Relaxed structures from a DFT study of Co substituting for Ru at the Σ3 (112)[1-10] symmetric tilt grain boundary in CsCl-type RuAl

They can include metastable forms and reference structures, such as a clean host or a free molecule. Learned potentials proposed many of the starting structures, and made any amorphous part.

A periodic cell (Al64CoRu63, net moment 0.5 μB), relaxed in r2SCAN:
128
Lattice="11.9321 0 0 0 11.9321 0 0 0 11.9321" pbc="T T T"
Ru 0.002 2.958 -0.001
Ru 2.981 2.975 0
Ru 5.969 2.98 -0.001
Ru 8.956 2.975 -0.001
Ru 0.003 5.963 -0.001
Ru 2.984 5.963 0
Ru 5.969 5.963 -0.001
Ru 8.952 5.963 -0.001
Ru 5.968 8.947 -0.001
Ru 0.003 8.969 -0.001
Ru 2.98 8.951 0
Ru 8.956 8.951 -0.001
Co 0.003 11.928 -0.001
Ru 2.963 11.929 0
Ru 5.969 11.929 -0.001
Al 1.479 1.474 1.476
Al 4.475 1.485 1.487
Al 7.463 1.485 1.487
Al 10.457 1.474 1.476
Al 1.49 4.468 1.488
Al 4.475 4.47 1.49
Al 7.462 4.469 1.49
Al 10.446 4.469 1.487
Al 1.49 7.458 1.488
Al 4.475 7.456 1.489
Al 7.462 7.457 1.49
Al 10.447 7.457 1.487
Al 4.474 10.441 1.488
Al 7.463 10.441 1.488
Al 1.48 10.452 1.478
Al 10.457 10.452 1.476
Ru 0.002 2.975 2.978
Ru 2.983 2.976 2.979
Ru 5.968 2.978 2.981
Ru 8.955 2.976 2.979
Ru 0.002 5.963 2.982
Ru 2.984 5.963 2.981
Ru 5.969 5.963 2.982
Ru 8.953 5.964 2.981
Ru 2.983 8.949 2.979
Ru 5.968 8.948 2.981
Ru 8.955 8.949 2.979
Ru 0.002 8.951 2.978
Ru 0.002 11.929 2.961
Ru 2.981 11.93 2.977
Ru 5.969 11.929 2.982
Ru 8.957 11.929 2.977
Al 1.49 1.485 4.471
Al 4.476 1.487 4.473
Al 7.462 1.487 4.472
Al 10.447 1.485 4.472
Al 1.493 4.469 4.471
Al 4.475 4.469 4.472
Al 7.462 4.469 4.472
Al 10.444 4.47 4.472
Al 1.492 7.457 4.472
Al 4.476 7.456 4.473
Al 7.462 7.457 4.472
Al 10.445 7.457 4.473
Al 1.491 10.441 4.47
Al 4.475 10.439 4.472
Al 7.463 10.439 4.471
Al 10.446 10.441 4.472
Ru 0.003 2.98 5.965
Ru 2.984 2.978 5.965
Ru 5.968 2.979 5.966
Ru 8.953 2.978 5.966
Ru 0.003 5.962 5.965
Ru 2.984 5.963 5.965
Ru 5.969 5.963 5.965
Ru 8.952 5.963 5.966
Ru 0.003 8.947 5.965
Ru 2.984 8.948 5.965
Ru 5.968 8.948 5.966
Ru 8.953 8.948 5.966
Ru 0.003 11.929 5.965
Ru 2.985 11.929 5.965
Ru 5.969 11.928 5.965
Ru 8.951 11.929 5.966
Al 1.49 1.485 7.459
Al 4.475 1.487 7.458
Al 7.462 1.487 7.459
Al 10.447 1.485 7.459
Al 1.493 4.469 7.46
Al 4.475 4.47 7.459
Al 7.462 4.469 7.459
Al 10.444 4.47 7.459
Al 1.492 7.457 7.459
Al 4.476 7.456 7.458
Al 7.461 7.457 7.459
Al 10.445 7.457 7.458
Al 1.491 10.441 7.46
Al 4.474 10.439 7.459
Al 7.462 10.439 7.46
Al 10.446 10.441 7.46
Ru 0.002 5.963 8.949
Ru 2.984 5.964 8.95
Ru 5.968 5.963 8.95
Ru 5.968 11.929 8.949
Ru 0.002 2.975 8.954
Ru 2.983 2.976 8.952
Ru 5.968 2.978 8.95
Ru 8.955 2.976 8.952
Ru 8.953 5.964 8.95
Ru 2.983 8.949 8.952
Ru 5.968 8.948 8.95
Ru 8.955 8.949 8.952
Ru 0.002 8.951 8.954
Ru 0.003 11.929 8.971
Ru 2.981 11.93 8.954
Ru 8.957 11.929 8.954
Al 4.474 1.485 10.444
Al 7.463 1.485 10.443
Al 1.491 4.468 10.443
Al 4.474 4.47 10.441
Al 7.463 4.469 10.441
Al 10.446 4.469 10.443
Al 1.49 7.458 10.443
Al 4.475 7.456 10.442
Al 7.462 7.457 10.441
Al 10.447 7.457 10.444
Al 4.473 10.441 10.444
Al 7.463 10.441 10.442
Al 1.48 1.474 10.454
Al 10.457 1.474 10.454
Al 1.481 10.451 10.454
Al 10.457 10.452 10.454
Ru 8.973 11.929 11.931

A periodic cell (Al88CoRu87, net moment 1.4 μB), relaxed in r2SCAN with the first 24 atoms held:
176
Lattice="8.4373 5.1668 0 -8.4373 5.1668 0 0 0 27.0687" pbc="T T T"
Al 1.055 0.953 0
Ru -3.164 3.517 0
Ru 1.055 3.517 0
Ru 5.273 3.517 0
Al -3.164 6.119 0
Al 1.055 6.119 0
Al 5.273 6.119 0
Ru 1.055 8.684 0
Ru -5.273 5.135 1.256
Ru -1.054 5.135 1.256
Ru 3.164 5.135 1.256
Ru 7.382 5.135 1.256
Al -1.054 2.572 1.362
Al 3.164 2.572 1.362
Al -1.055 7.739 1.362
Al 3.164 7.739 1.362
Al -1.054 2.572 25.707
Al 3.164 2.572 25.707
Al -1.055 7.739 25.707
Al 3.164 7.739 25.707
Ru -5.273 5.135 25.813
Ru -1.054 5.135 25.813
Ru 3.164 5.135 25.813
Ru 7.382 5.135 25.813
Ru 1.053 1.681 2.457
Al -3.165 4.27 2.519
Al 1.053 4.27 2.518
Al 5.272 4.271 2.519
Ru -3.165 6.848 2.457
Ru 1.053 6.848 2.457
Ru 5.272 6.848 2.457
Al 1.053 9.437 2.518
Al -1.057 0.879 3.747
Ru -5.275 3.457 3.739
Ru -1.056 3.457 3.739
Ru 3.162 3.457 3.738
Al -5.275 6.046 3.747
Al -1.056 6.046 3.747
Al 3.163 6.046 3.747
Ru -1.055 8.623 3.738
Al -3.166 2.576 4.92
Al 1.054 2.576 4.924
Ru -7.384 5.167 4.932
Ru -3.165 5.168 4.935
Ru 1.054 5.167 4.932
Ru 5.273 5.168 4.935
Al -3.165 7.744 4.922
Al 1.053 7.743 4.924
Ru -1.056 1.746 6.171
Al -5.276 4.332 6.173
Al -1.053 4.332 6.173
Al 3.163 4.331 6.172
Ru -5.273 6.914 6.171
Ru -1.057 6.914 6.171
Ru 3.163 6.913 6.172
Al -1.055 9.497 6.172
Al 1.055 0.856 7.366
Ru -3.164 3.442 7.362
Ru 1.056 3.44 7.37
Ru 5.274 3.443 7.366
Al -3.164 6.025 7.371
Al 1.053 6.023 7.367
Al 5.273 6.026 7.373
Ru 1.054 8.607 7.37
Al -1.059 2.614 8.617
Al 3.168 2.611 8.617
Ru -5.274 5.188 8.609
Ru -1.055 5.187 8.609
Ru 3.163 5.187 8.606
Ru 7.383 5.187 8.606
Al -1.058 7.777 8.617
Al 3.17 7.782 8.618
Ru 1.05 1.736 9.796
Al -3.163 4.308 9.78
Al 1.054 4.314 9.793
Al 5.274 4.305 9.789
Ru -3.164 6.882 9.822
Ru 1.061 6.904 9.796
Ru 5.274 6.904 9.809
Al 1.056 9.48 9.794
Al -1.052 0.918 11.018
Al -5.276 6.09 11.009
Al -1.048 6.09 11.006
Al 3.163 6.086 11.017
Ru -5.255 3.524 11.096
Ru -1.071 3.523 11.094
Ru 3.164 3.504 11.079
Ru -1.055 8.67 11.079
Al -3.164 2.623 12.193
Al 1.049 2.619 12.169
Al -3.165 7.779 12.177
Al 1.06 7.786 12.169
Ru -7.374 5.222 12.283
Ru 1.045 5.221 12.283
Ru 5.272 5.216 12.274
Co -3.165 5.255 12.269
Ru -1.059 1.657 13.531
Al -5.25 4.222 13.546
Al -1.084 4.221 13.542
Al 3.159 4.219 13.53
Ru -5.25 6.804 13.509
Ru -1.086 6.802 13.508
Ru 3.163 6.825 13.531
Al -1.054 9.385 13.53
Ru -7.381 5.177 14.793
Ru -3.166 5.189 14.758
Ru 1.047 5.177 14.792
Ru 5.27 5.192 14.788
Al -3.165 2.594 14.904
Al 1.065 2.569 14.885
Al 1.042 7.735 14.884
Al -3.165 7.753 14.895
Al -1.055 0.887 16.046
Ru -5.292 3.469 15.988
Ru -1.038 3.47 15.987
Ru 3.164 3.477 15.982
Al -5.265 6.049 16.035
Al -1.066 6.05 16.036
Al 3.16 6.054 16.045
Ru -1.054 8.644 15.981
Al -3.164 4.288 17.241
Ru 1.06 1.7 17.264
Al 1.058 4.278 17.282
Al 5.274 4.281 17.274
Ru -3.166 6.87 17.265
Ru 1.046 6.866 17.265
Ru 5.271 6.873 17.271
Al 1.053 9.445 17.282
Al -1.053 2.587 18.449
Al 3.163 2.587 18.45
Al -1.058 7.754 18.45
Al 3.158 7.754 18.449
Ru -5.27 5.163 18.459
Ru -1.059 5.163 18.459
Ru 3.164 5.164 18.46
Ru 7.382 5.164 18.46
Al 1.056 0.835 19.699
Ru -3.166 3.425 19.688
Ru 1.053 3.419 19.7
Ru 5.271 3.422 19.698
Al -3.164 6.005 19.699
Al 1.053 6.002 19.699
Al 5.273 6.005 19.703
Ru 1.052 8.586 19.7
Ru -1.055 1.729 20.896
Al -5.275 4.313 20.894
Al -1.059 4.313 20.894
Al 3.162 4.314 20.895
Ru -5.274 6.896 20.896
Ru -1.056 6.896 20.897
Ru 3.163 6.896 20.896
Al -1.058 9.481 20.895
Al -3.165 2.565 22.14
Al 1.054 2.562 22.146
Ru -7.385 5.153 22.134
Ru -3.166 5.154 22.134
Ru 1.052 5.153 22.134
Ru 5.271 5.154 22.136
Al -3.165 7.73 22.145
Al 1.054 7.729 22.146
Al -1.058 0.869 23.321
Ru -5.274 3.447 23.329
Ru -1.056 3.447 23.328
Ru 3.163 3.447 23.329
Al -5.277 6.036 23.321
Al -1.058 6.036 23.321
Al 3.161 6.036 23.321
Ru -1.056 8.614 23.329
Al 1.054 4.263 24.55
Ru 1.053 1.674 24.613
Al -3.164 4.264 24.55
Al 5.273 4.263 24.551
Ru -3.166 6.841 24.612
Ru 1.053 6.841 24.613
Ru 5.271 6.842 24.611
Al 1.054 9.43 24.55

A periodic cell (Al88CoRu87, net moment 0.6 μB), relaxed in r2SCAN with the first 24 atoms held:
176
Lattice="8.4373 5.1668 0 -8.4373 5.1668 0 0 0 27.0687" pbc="T T T"
Al 1.055 0.953 0
Ru -3.164 3.517 0
Ru 1.055 3.517 0
Ru 5.273 3.517 0
Al -3.164 6.119 0
Al 1.055 6.119 0
Al 5.273 6.119 0
Ru 1.055 8.684 0
Ru -5.273 5.135 1.256
Ru -1.054 5.135 1.256
Ru 3.164 5.135 1.256
Ru 7.382 5.135 1.256
Al -1.054 2.572 1.362
Al 3.164 2.572 1.362
Al -1.055 7.739 1.362
Al 3.164 7.739 1.362
Al -1.054 2.572 25.707
Al 3.164 2.572 25.707
Al -1.055 7.739 25.707
Al 3.164 7.739 25.707
Ru -5.273 5.135 25.813
Ru -1.054 5.135 25.813
Ru 3.164 5.135 25.813
Ru 7.382 5.135 25.813
Ru 1.053 1.678 2.457
Al -3.165 4.267 2.518
Al 1.053 4.267 2.518
Al 5.272 4.266 2.518
Ru -3.166 6.845 2.458
Ru 1.053 6.845 2.457
Ru 5.272 6.845 2.457
Al 1.053 9.433 2.518
Al -1.057 0.874 3.748
Ru -5.275 3.452 3.74
Ru -1.056 3.451 3.74
Ru 3.162 3.452 3.74
Al -5.275 6.041 3.747
Al -1.056 6.04 3.746
Al 3.163 6.041 3.747
Ru -1.056 8.618 3.741
Al -3.165 2.569 4.923
Al 1.053 2.569 4.923
Ru -7.384 5.16 4.932
Ru -3.165 5.16 4.934
Ru 1.054 5.16 4.934
Ru 5.273 5.16 4.932
Al -3.166 7.737 4.925
Al 1.054 7.737 4.925
Ru -1.056 1.736 6.171
Al -5.276 4.32 6.174
Al -1.055 4.32 6.174
Al 3.166 4.32 6.174
Ru -5.275 6.902 6.171
Ru -1.056 6.903 6.171
Ru 3.164 6.902 6.172
Al -1.055 9.489 6.175
Al 1.052 0.845 7.367
Ru -3.165 3.431 7.368
Ru 1.056 3.43 7.368
Ru 5.276 3.431 7.373
Al -3.165 6.013 7.368
Al 1.054 6.013 7.368
Al 5.275 6.012 7.367
Ru 1.052 8.598 7.373
Al -1.054 2.597 8.615
Al 3.165 2.597 8.616
Ru -5.275 5.173 8.606
Ru -1.055 5.176 8.607
Ru 3.165 5.174 8.606
Ru 7.382 5.164 8.621
Al -1.055 7.767 8.619
Al 3.164 7.764 8.616
Ru 1.052 1.712 9.799
Al -3.166 4.293 9.792
Al 1.058 4.293 9.792
Al 5.289 4.29 9.797
Ru -3.15 6.893 9.803
Ru 1.041 6.893 9.803
Ru 5.277 6.879 9.799
Al 1.04 9.457 9.797
Al -1.055 0.88 11.019
Al -5.272 6.067 11.017
Al -1.054 6.076 11.015
Al 3.163 6.067 11.017
Ru -5.283 3.487 11.076
Ru -1.054 3.488 11.078
Ru 3.174 3.487 11.076
Co -1.054 8.647 11.061
Al -3.167 2.597 12.171
Al 1.057 2.596 12.171
Al -3.137 7.774 12.159
Al 1.027 7.774 12.159
Ru -7.401 5.182 12.253
Ru -3.161 5.208 12.273
Ru 1.049 5.208 12.274
Ru 5.288 5.182 12.254
Ru -1.057 1.654 13.528
Al -5.283 4.221 13.526
Al -1.057 4.226 13.532
Al 3.168 4.221 13.527
Ru -5.28 6.819 13.528
Ru -1.057 6.843 13.509
Ru 3.166 6.819 13.527
Al -1.057 9.389 13.496
Ru -7.392 5.203 14.791
Ru -3.172 5.204 14.789
Ru 1.056 5.204 14.79
Ru 5.276 5.203 14.792
Al -3.163 2.598 14.891
Al 1.054 2.599 14.891
Al -3.167 7.769 14.882
Al 1.058 7.769 14.882
Al -1.056 0.908 16.046
Ru -5.271 3.493 15.982
Ru -1.054 3.498 15.984
Ru 3.163 3.493 15.982
Al -5.281 6.071 16.045
Al -1.057 6.075 16.036
Al 3.168 6.072 16.045
Ru -1.054 8.662 15.972
Ru 1.052 1.721 17.269
Al -3.162 4.297 17.276
Al 1.056 4.297 17.277
Al 5.275 4.297 17.271
Ru -3.165 6.886 17.261
Ru 1.054 6.886 17.261
Ru 5.273 6.888 17.269
Al 1.056 9.464 17.271
Al 3.164 2.602 18.449
Al -1.056 7.77 18.444
Al 3.161 7.769 18.449
Al -1.056 2.604 18.452
Ru -5.273 5.178 18.46
Ru -1.054 5.181 18.458
Ru 3.165 5.178 18.46
Ru 7.383 5.178 18.458
Al 1.055 0.848 19.701
Ru -3.167 3.433 19.699
Ru 1.054 3.433 19.699
Ru 5.273 3.433 19.696
Al -3.164 6.016 19.699
Al 1.056 6.016 19.699
Al 5.274 6.015 19.701
Ru 1.052 8.6 19.696
Ru -1.055 1.739 20.896
Al -5.276 4.323 20.895
Al -1.057 4.324 20.894
Al 3.163 4.323 20.895
Ru -5.273 6.905 20.896
Ru -1.054 6.906 20.895
Ru 3.164 6.905 20.896
Al -1.057 9.49 20.894
Al -3.164 2.57 22.145
Al 1.055 2.57 22.145
Ru -7.385 5.16 22.135
Ru -3.166 5.161 22.134
Ru 1.053 5.161 22.135
Ru 5.271 5.16 22.135
Al -3.164 7.737 22.144
Al 1.055 7.737 22.144
Al -1.058 0.875 23.321
Ru -5.274 3.452 23.329
Ru -1.055 3.452 23.329
Ru 3.164 3.452 23.329
Al -5.276 6.041 23.321
Al -1.058 6.042 23.32
Al 3.161 6.041 23.321
Ru -1.055 8.618 23.329
Ru 1.053 1.678 24.613
Al -3.164 4.267 24.55
Al 1.054 4.266 24.55
Al 5.273 4.266 24.55
Ru -3.166 6.844 24.613
Ru 1.053 6.844 24.612
Ru 5.272 6.844 24.613
Al 1.054 9.433 24.55

A periodic cell (Al88CoRu87, net moment 2 μB), relaxed in r2SCAN with the first 24 atoms held:
176
Lattice="8.4373 5.1668 0 -8.4373 5.1668 0 0 0 27.0687" pbc="T T T"
Al 1.055 0.953 0
Ru -3.164 3.517 0
Ru 1.055 3.517 0
Ru 5.273 3.517 0
Al -3.164 6.119 0
Al 1.055 6.119 0
Al 5.273 6.119 0
Ru 1.055 8.684 0
Ru -5.273 5.135 1.256
Ru -1.054 5.135 1.256
Ru 3.164 5.135 1.256
Ru 7.382 5.135 1.256
Al -1.054 2.572 1.362
Al 3.164 2.572 1.362
Al -1.055 7.739 1.362
Al 3.164 7.739 1.362
Al -1.054 2.572 25.707
Al 3.164 2.572 25.707
Al -1.055 7.739 25.707
Al 3.164 7.739 25.707
Ru -5.273 5.135 25.813
Ru -1.054 5.135 25.813
Ru 3.164 5.135 25.813
Ru 7.382 5.135 25.813
Ru 1.053 1.679 2.456
Al -3.166 4.267 2.516
Al 1.053 4.267 2.516
Al 5.272 4.267 2.517
Ru -3.165 6.845 2.456
Ru 1.053 6.845 2.455
Ru 5.272 6.845 2.456
Al 1.053 9.434 2.516
Al -1.057 0.875 3.745
Ru -5.275 3.453 3.737
Ru -1.057 3.452 3.737
Ru 3.162 3.453 3.737
Al -5.276 6.042 3.745
Al -1.056 6.042 3.745
Al 3.162 6.042 3.745
Ru -1.056 8.62 3.737
Al -3.165 2.57 4.921
Al 1.052 2.571 4.921
Ru -7.384 5.161 4.93
Ru -3.165 5.161 4.929
Ru 1.054 5.161 4.929
Ru 5.272 5.161 4.93
Al -3.166 7.737 4.92
Al 1.053 7.737 4.92
Ru -1.057 1.737 6.169
Al -5.274 4.323 6.169
Al -1.055 4.321 6.167
Al 3.163 4.323 6.169
Ru -5.276 6.905 6.167
Ru -1.056 6.905 6.168
Ru 3.163 6.905 6.168
Al -1.056 9.49 6.169
Al 1.053 0.848 7.364
Ru -3.164 3.432 7.366
Ru 1.054 3.432 7.367
Ru 5.273 3.433 7.364
Al -3.166 6.015 7.36
Al 1.054 6.015 7.36
Al 5.272 6.014 7.365
Ru 1.054 8.601 7.363
Al -1.055 2.596 8.614
Al 3.162 2.6 8.612
Ru -5.273 5.177 8.601
Ru -1.056 5.173 8.596
Ru 3.162 5.176 8.601
Ru 7.382 5.173 8.604
Al -1.054 7.765 8.611
Al 3.166 7.767 8.612
Ru 1.055 1.715 9.797
Al -3.161 4.298 9.79
Al 1.052 4.297 9.79
Al 5.271 4.295 9.787
Ru -3.164 6.885 9.791
Ru 1.055 6.885 9.79
Ru 5.273 6.882 9.797
Al 1.057 9.461 9.787
Al -1.054 0.9 11.018
Al -5.27 6.07 11.019
Al -1.054 6.072 11.001
Al 3.162 6.071 11.019
Ru -5.264 3.496 11.072
Ru -1.054 3.492 11.079
Ru 3.155 3.496 11.072
Ru -1.054 8.644 11.094
Al -3.167 2.592 12.175
Al 1.056 2.591 12.174
Al -3.178 7.765 12.151
Al 1.069 7.765 12.151
Ru -7.382 5.189 12.277
Ru -3.136 5.212 12.282
Ru 1.026 5.21 12.283
Ru 5.273 5.19 12.277
Ru -1.057 1.636 13.534
Al -5.263 4.238 13.533
Al -1.056 4.17 13.533
Al 3.153 4.237 13.533
Co -1.057 6.74 13.534
Ru -5.265 6.84 13.534
Ru 3.151 6.839 13.534
Al -1.056 9.374 13.533
Ru -7.384 5.193 14.79
Ru -3.137 5.215 14.784
Ru 1.024 5.216 14.783
Ru 5.272 5.193 14.79
Al -3.166 2.595 14.892
Al 1.056 2.595 14.892
Al -3.178 7.768 14.915
Al 1.07 7.769 14.916
Ru -5.263 3.499 15.994
Ru -1.054 3.496 15.987
Ru 3.156 3.499 15.994
Al -5.271 6.073 16.049
Al 3.161 6.073 16.049
Ru -1.054 8.647 15.972
Al -1.056 0.903 16.051
Al -1.055 6.075 16.066
Ru 1.054 1.718 17.269
Al -3.16 4.3 17.277
Al 1.053 4.3 17.276
Al 5.273 4.298 17.28
Ru -3.165 6.888 17.276
Ru 1.054 6.888 17.276
Ru 5.272 6.885 17.269
Al 1.059 9.464 17.281
Al -1.056 2.599 18.453
Al 3.161 2.603 18.455
Ru -5.271 5.179 18.466
Ru -1.054 5.176 18.472
Ru 3.163 5.179 18.465
Ru 7.383 5.175 18.464
Al -1.056 7.767 18.456
Al 3.164 7.77 18.455
Al 1.055 0.849 19.703
Ru -3.165 3.434 19.702
Ru 1.052 3.434 19.701
Ru 5.272 3.435 19.703
Al -3.164 6.016 19.708
Al 1.056 6.016 19.708
Al 5.274 6.016 19.703
Ru 1.052 8.602 19.704
Ru -1.055 1.738 20.899
Al -5.276 4.324 20.899
Al -1.057 4.323 20.902
Al 3.161 4.324 20.898
Ru -5.274 6.907 20.901
Ru -1.055 6.907 20.901
Ru 3.165 6.907 20.901
Al -1.057 9.491 20.899
Al -3.164 2.57 22.148
Al 1.053 2.571 22.147
Ru -7.385 5.162 22.138
Ru -3.167 5.161 22.139
Ru 1.053 5.161 22.139
Ru 5.271 5.161 22.138
Al -3.165 7.737 22.148
Al 1.055 7.737 22.149
Al -1.058 0.875 23.323
Ru -5.274 3.453 23.332
Ru -1.056 3.452 23.332
Ru 3.163 3.453 23.331
Al -5.277 6.042 23.324
Al -1.058 6.042 23.323
Al 3.161 6.042 23.324
Ru -1.055 8.619 23.331
Ru 1.053 1.678 24.614
Al -3.164 4.267 24.552
Al 1.054 4.266 24.552
Al 5.273 4.267 24.552
Ru -3.166 6.845 24.614
Ru 1.053 6.845 24.614
Ru 5.271 6.845 24.614
Al 1.054 9.433 24.552

A slab (Al88CoRu87, net moment 9.3 μB), relaxed in r2SCAN with the first 24 atoms held:
176
Lattice="8.4373 5.1668 0 -8.4373 5.1668 0 0 0 38.54" pbc="T T F"
Al -1.054 2.571 17.3
Al 3.165 2.571 17.3
Al -1.054 7.738 17.3
Al 3.165 7.738 17.3
Ru -5.272 5.135 17.399
Ru -1.054 5.135 17.399
Ru 3.165 5.136 17.399
Ru 7.383 5.135 17.399
Al 1.055 0.956 18.665
Ru -3.163 3.521 18.657
Ru 1.055 3.522 18.657
Ru 5.274 3.521 18.657
Al -3.163 6.123 18.665
Al 1.055 6.123 18.665
Al 5.274 6.123 18.665
Ru 1.055 8.688 18.657
Ru -5.272 5.139 19.915
Ru -1.054 5.139 19.915
Ru 3.165 5.139 19.915
Ru 7.383 5.139 19.915
Al -1.054 2.576 20.02
Al 3.165 2.576 20.02
Al -1.054 7.743 20.02
Al 3.165 7.743 20.02
Al 1.101 2.516 6.506
Al -3.165 2.677 6.513
Ru -7.341 5.112 6.496
Ru 1.02 5.112 6.496
Ru -3.162 5.172 6.488
Al -3.165 7.685 6.519
Al 1.007 7.683 6.506
Co 5.276 5.099 6.77
Ru -5.308 3.542 7.535
Ru -1.022 3.541 7.535
Ru 3.2 3.559 7.542
Ru -1.092 8.725 7.541
Al -0.952 0.963 7.623
Al -5.254 6.113 7.645
Al -1.071 6.112 7.645
Al 3.066 6.131 7.624
Ru 5.274 6.814 8.738
Ru 1.082 1.746 8.881
Al -3.163 4.288 8.861
Al 1.064 4.322 8.883
Ru -3.163 6.878 8.883
Ru 1.031 6.911 8.88
Al 1.046 9.489 8.883
Al 5.274 4.216 9.018
Al -1.066 2.605 10.001
Al 3.177 2.618 10.041
Al -1.064 7.785 10.04
Al 3.178 7.771 10.001
Ru -5.27 5.176 10.064
Ru -1.057 5.177 10.064
Ru 3.163 5.193 10.056
Ru 7.384 5.194 10.056
Al 1.056 0.85 11.297
Ru -3.164 3.427 11.263
Ru 1.047 3.432 11.28
Ru 5.273 3.426 11.344
Al -3.163 6.011 11.3
Al 1.056 6.017 11.297
Al 5.274 6.023 11.278
Ru 1.063 8.599 11.279
Ru -1.057 1.734 12.473
Al -5.27 4.313 12.491
Al -1.058 4.313 12.49
Al 3.15 4.322 12.489
Ru -5.274 6.896 12.483
Ru -1.053 6.896 12.483
Ru 3.167 6.9 12.473
Al -1.041 9.489 12.488
Al -3.163 2.569 13.727
Al 1.052 2.568 13.73
Ru -7.38 5.158 13.73
Ru -3.164 5.153 13.725
Ru 1.051 5.158 13.73
Ru 5.273 5.158 13.724
Al 1.058 7.735 13.729
Al -3.163 7.724 13.76
Al -1.057 0.876 14.906
Ru -5.274 3.449 14.921
Ru -1.053 3.449 14.922
Ru 3.161 3.452 14.921
Al -5.273 6.04 14.911
Al -1.058 6.041 14.911
Al 3.163 6.042 14.906
Ru -1.051 8.619 14.921
Al -3.165 4.266 16.138
Al 1.054 4.267 16.143
Al 5.273 4.267 16.139
Al 1.055 9.434 16.143
Ru 1.053 1.681 16.204
Ru -3.165 6.844 16.208
Ru 1.054 6.848 16.204
Ru 5.272 6.847 16.204
Ru 1.054 1.69 21.119
Ru -3.165 6.856 21.119
Ru 1.054 6.856 21.119
Ru 5.272 6.857 21.119
Al -3.164 4.277 21.177
Al 1.054 4.277 21.177
Al 5.273 4.277 21.177
Al 1.054 9.444 21.177
Al -1.056 0.877 22.4
Ru -5.273 3.458 22.395
Ru -1.055 3.458 22.395
Ru 3.164 3.457 22.395
Al -5.275 6.044 22.4
Al -1.056 6.044 22.4
Al 3.163 6.044 22.4
Ru -1.055 8.624 22.395
Al -3.164 2.584 23.592
Al 1.055 2.584 23.592
Ru -7.383 5.172 23.595
Ru -3.164 5.172 23.595
Ru 1.054 5.172 23.595
Ru 5.273 5.172 23.595
Al -3.164 7.751 23.592
Al 1.055 7.751 23.592
Ru -1.054 1.735 24.824
Al -5.273 4.318 24.824
Al -1.054 4.318 24.824
Al 3.164 4.319 24.824
Ru -5.272 6.902 24.824
Ru -1.054 6.902 24.824
Ru 3.165 6.902 24.824
Al -1.054 9.485 24.824
Al 1.056 0.861 26.032
Ru -3.163 3.444 26.049
Ru 1.056 3.444 26.049
Ru 5.274 3.444 26.049
Al -3.163 6.028 26.032
Al 1.056 6.028 26.032
Al 5.275 6.028 26.032
Ru 1.056 8.61 26.049
Al -1.053 2.589 27.251
Al 3.165 2.589 27.251
Ru -5.272 5.167 27.255
Ru -1.053 5.167 27.255
Ru 3.165 5.167 27.255
Ru 7.384 5.167 27.255
Al -1.053 7.756 27.251
Al 3.165 7.756 27.251
Ru 1.056 1.742 28.466
Al -3.162 4.339 28.51
Al 1.057 4.338 28.51
Al 5.275 4.339 28.51
Ru -3.163 6.909 28.466
Ru 1.056 6.909 28.466
Ru 5.274 6.91 28.466
Al 1.057 9.505 28.51
Al -1.054 0.859 29.638
Al -5.272 6.027 29.639
Al -1.054 6.026 29.638
Al 3.165 6.027 29.639
Ru -5.272 3.454 29.677
Ru -1.053 3.453 29.677
Ru 3.165 3.454 29.677
Ru -1.053 8.62 29.677
Al -3.163 2.675 30.885
Al 1.057 2.676 30.885
Al -3.163 7.842 30.885
Al 1.057 7.842 30.885
Ru -7.383 5.277 31.017
Ru -3.165 5.277 31.016
Ru 1.054 5.277 31.017
Ru 5.273 5.276 31.016
Ru -1.053 1.644 32.009
Al -5.274 4.206 32.041
Al -1.056 4.206 32.041
Al 3.163 4.206 32.042
Ru -5.272 6.811 32.01
Ru -1.053 6.811 32.009
Ru 3.166 6.811 32.01
Al -1.056 9.373 32.041
